Relaxed surfaces of La2Pd4Al3 (Cmce)

Miller indices refer to the conventional cell with roughly a = 5.8 Å, b = 16.0 Å, c = 7.6 Å. A slab's termination, or an adsorbate's site, needn't be the most stable one. Unless it was free, the lattice is the bulk crystal's, which may come from another functional.

A (131) slab (18 Al, 12 La and 24 Pd atoms), relaxed in RPBE:
54
Lattice="9.6133 0 0 -4.2676 10.6863 0 0 0 25.9815" pbc="T T F"
Pd 3.817 3.775 8.224
Pd -0.703 3.683 8.317
Al 6.37 3.991 8.365
La 1.89 1.597 8.493
Pd 4.679 0.868 8.669
Al 1.575 4.866 8.839
La 7.535 0.934 9.045
Pd 3.443 8.57 9.037
La -1.317 6.43 9.563
Al 5.809 9.321 9.605
Al 1.025 9.228 9.662
Pd -1.398 9.915 10.108
Al 4.771 2.758 10.29
La 4.51 6.054 10.291
Pd 1.55 6.82 10.515
Al -0.09 3.197 10.668
Pd 7.017 3.916 11.086
Pd 2.435 3.787 11.165
Pd 0.439 0.728 11.292
Pd 5.468 0.591 11.6
Al 2.934 1.219 11.831
Pd -3.121 8.357 11.924
La 3.57 9.127 12.058
Al 7.771 1.705 12.332
Pd -0.109 5.27 12.255
La -0.238 8.579 12.635
Al 2.321 6.052 12.991
Al 7.128 6.052 12.991
La 4.88 3.526 13.347
Al -3.129 10.4 13.649
Pd 4.751 6.835 13.727
La 1.072 2.978 13.924
Pd 7.763 3.748 14.058
Al 5.976 0.199 14.15
Pd 3.442 0.828 14.381
Pd 8.47 0.691 14.689
Pd 2.207 8.318 14.817
Pd -2.375 8.189 14.896
Al 4.732 8.908 15.313
Pd 3.093 5.285 15.467
La 0.132 6.051 15.69
Al -0.128 9.347 15.691
Pd 6.04 2.19 15.874
Al 3.617 2.877 16.32
Al 8.447 2.784 16.376
La 5.959 5.675 16.419
La 1.375 0.485 16.936
Pd 1.199 3.535 16.944
Al 3.067 7.239 17.142
Pd 4.231 0.55 17.312
La 2.752 10.508 17.489
Al -1.728 8.114 17.617
Pd 5.345 8.422 17.664
Pd 0.825 8.33 17.757

A (131) slab with OH added as an adsorbate (18 Al, 1 H, 12 La, 1 O and 24 Pd atoms), relaxed in RPBE with the first 36 atoms held:
56
Lattice="9.6133 0 0 -4.2676 10.6863 0 0 0 25.9815" pbc="T T F"
Pd 3.817 3.775 6.974
Pd -0.703 3.683 7.067
Al 6.37 3.991 7.115
La 1.89 1.597 7.243
Pd 4.679 0.868 7.419
Al 1.575 4.866 7.589
La 7.535 0.934 7.795
Pd 3.443 8.57 7.787
La -1.317 6.43 8.313
Al 1.025 9.228 8.412
Al 5.809 9.321 8.355
Pd -1.398 9.915 8.858
Al 4.771 2.758 9.04
La 4.51 6.054 9.041
Pd 1.55 6.82 9.265
Al -0.09 3.197 9.418
Pd 7.017 3.916 9.836
Pd 2.435 3.787 9.915
Pd 0.439 0.728 10.042
Pd 5.468 0.591 10.35
Al 2.934 1.219 10.581
Pd -3.121 8.357 10.674
La 3.57 9.127 10.808
Pd -0.109 5.27 11.005
Al 7.771 1.705 11.082
La -0.238 8.579 11.385
Al 2.321 6.052 11.741
Al 7.128 6.052 11.741
La 4.88 3.526 12.097
Al -3.129 10.4 12.399
Pd 4.751 6.835 12.477
La 1.072 2.978 12.674
Pd 7.763 3.748 12.808
Al 5.976 0.199 12.9
Pd 3.442 0.828 13.131
Pd 8.47 0.691 13.439
Pd -2.377 8.189 13.641
Pd 2.2 8.331 13.567
Al 4.723 8.919 14.064
Pd 3.102 5.244 14.202
La 0.141 6.058 14.404
Al -0.148 9.366 14.449
Pd 6.019 2.151 14.643
Al 3.579 2.802 15.056
Al 8.412 2.836 15.079
La 5.973 5.617 15.16
Pd 1.18 3.54 15.653
Al 3.07 7.218 15.852
La 1.196 0.472 15.974
Pd 4.142 0.509 16.11
Al -1.703 8.073 16.325
La 2.778 10.543 16.343
Pd 5.384 8.254 16.365
Pd 0.83 8.292 16.491
O 8.972 0.633 17.559
H 8.938 1.421 18.129

A (131) slab with OH added as an adsorbate (18 Al, 1 H, 12 La, 1 O and 24 Pd atoms), relaxed in RPBE with the first 36 atoms held:
56
Lattice="9.6133 0 0 -4.2676 10.6863 0 0 0 25.9815" pbc="T T F"
Pd 3.817 3.775 6.974
Pd -0.703 3.683 7.067
Al 6.37 3.991 7.115
La 1.89 1.597 7.243
Pd 4.679 0.868 7.419
Al 1.575 4.866 7.589
La 7.535 0.934 7.795
Pd 3.443 8.57 7.787
La -1.317 6.43 8.313
Al 1.025 9.228 8.412
Al 5.809 9.321 8.355
Pd -1.398 9.915 8.858
Al 4.771 2.758 9.04
La 4.51 6.054 9.041
Pd 1.55 6.82 9.265
Al -0.09 3.197 9.418
Pd 7.017 3.916 9.836
Pd 2.435 3.787 9.915
Pd 0.439 0.728 10.042
Pd 5.468 0.591 10.35
Al 2.934 1.219 10.581
Pd -3.121 8.357 10.674
La 3.57 9.127 10.808
Pd -0.109 5.27 11.005
Al 7.771 1.705 11.082
La -0.238 8.579 11.385
Al 2.321 6.052 11.741
Al 7.128 6.052 11.741
La 4.88 3.526 12.097
Al -3.129 10.4 12.399
Pd 4.751 6.835 12.477
La 1.072 2.978 12.674
Pd 7.763 3.748 12.808
Al 5.976 0.199 12.9
Pd 3.442 0.828 13.131
Pd 8.47 0.691 13.439
Pd 2.183 8.314 13.543
Pd -2.383 8.199 13.706
Al 4.697 8.906 14.054
Pd 3.033 5.32 14.227
La 0.118 6.071 14.514
Al -0.129 9.343 14.458
Pd 6.055 2.232 14.61
Al 3.618 2.902 15.047
Al 8.477 2.745 15.112
La 5.895 5.663 15.143
La 1.385 0.449 15.685
Pd 1.208 3.522 15.695
Al 3.025 7.291 15.92
Pd 4.248 0.611 16.045
La 2.738 10.548 16.237
Al -1.806 8.152 16.434
Pd 5.27 8.512 16.424
O -1.634 6.216 16.52
Pd 0.811 8.442 16.582
H -1.315 5.808 17.344
